Relaxed crystal structures

Ti2NbSi2 (P4/mbm), relaxed in PBEsol:
{"group": "P4/mbm", "cell": {"a": 6.675, "c": 3.374}, "sites": [["Ti", "4g", 0.1731, 0.6731, 0], ["Nb", "2b", 0, 0, 0.5], ["Si", "4h", 0.3738, 0.8738, 0.5]]}
